Relaxed point defects in SrLaAl6 (Amm2)

Each is one defect in a periodic cell, named by the atoms that it adds and removes. Nearby atoms may have rearranged, and its site needn't be the most stable one. Unless it was free, the lattice is the bulk crystal's, which may come from another functional.

One interstitial H atom (Al12HLa2Sr2), relaxed in r2SCAN with the lattice free:
17
Lattice="0 -2.1933 9.4499 -4.451 -6.6092 9.4432 0 -13.2185 18.8863" pbc="T T T"
Al -4.396 -8.873 14.232
Al -2.169 -6.688 14.234
La -2.169 -8.9 17.013
Al -4.423 -11.141 18.28
Al -2.169 -11.058 19.545
H -2.169 -9.283 19.491
Sr -4.448 -13.279 20.895
Al -2.169 -15.471 22.158
Al -2.169 -11.114 22.19
Al -4.393 -15.482 23.675
Al -2.169 -13.292 23.708
Al -4.411 -13.281 25.195
La -2.169 -15.467 26.34
Al -4.366 -17.751 27.723
Al -2.169 -17.57 28.981
Sr -4.341 -19.888 30.338
Al -4.378 -19.89 34.638
